Relaxed crystal structures

CdZn2As2 (P42/nmc), relaxed in r2SCAN:
{"group": "P4_2/nmc", "origin": 1, "cell": {"a": 8.571, "c": 12.06}, "sites": [["Cd", "8g", 0, 0.211, 0.1036], ["Zn", "8g", 0, 0.2758, 0.3817], ["Zn", "8g", 0, 0.2546, 0.647], ["As", "4c", 0, 0, 0.2621], ["As", "4d", 0, 0.5, 0.2528], ["As", "8f", 0.267, 0.267, 0]]}

CdAs2 (I4122), relaxed in r2SCAN:
{"group": "I4_122", "cell": {"a": 8.053, "c": 4.707}, "sites": [["Cd", "4b", 0, 0, 0.5], ["As", "8f", 0.0621, 0.25, 0.125]]}

CdAs4 (P21/c), relaxed in r2SCAN:
{"group": "P2_1/c", "cell": {"a": 5.495, "b": 5.551, "c": 8.136, "beta": 98.26}, "sites": [["Cd", "2a", 0, 0, 0], ["As", "4e", 0.7614, 0.7896, 0.2474], ["As", "4e", 0.6108, 0.1185, 0.4044]]}

GeAs (P63/mmc), relaxed in r2SCAN:
{"group": "P6_3/mmc", "cell": {"a": 3.772, "c": 16.547}, "sites": [["Ge", "4f", "1/3", "2/3", 0.1757], ["As", "4f", "1/3", "2/3", 0.6079]]}

CdGeAs2 (Pna21), relaxed in r2SCAN:
{"group": "Pna2_1", "cell": {"a": 7.08, "b": 8.384, "c": 6.817}, "sites": [["Cd", "4a", 0.0921, 0.6228, 0.997], ["Ge", "4a", 0.0711, 0.1272, -0.0057], ["As", "4a", 0.062, 0.1135, 0.3544], ["As", "4a", 0.0996, 0.6358, 0.3855]]}

CdGeAs2 (Pmc21), relaxed in r2SCAN:
{"group": "Pmc2_1", "cell": {"a": 4.048, "b": 7.329, "c": 6.839}, "sites": [["Cd", "2a", 0, 0.3238, 0], ["Ge", "2b", 0.5, 0.8466, -0.0111], ["As", "2a", 0, 0.327, 0.3853], ["As", "2b", 0.5, 0.8517, 0.3473]]}

ZnGeAs2 (Pmc21), relaxed in r2SCAN:
{"group": "Pmc2_1", "cell": {"a": 3.964, "b": 6.92, "c": 6.571}, "sites": [["Zn", "2a", 0, 0.3258, 0], ["Ge", "2b", 0.5, 0.8403, -0.0037], ["As", "2a", 0, 0.3377, 0.3732], ["As", "2b", 0.5, 0.8312, 0.3693]]}
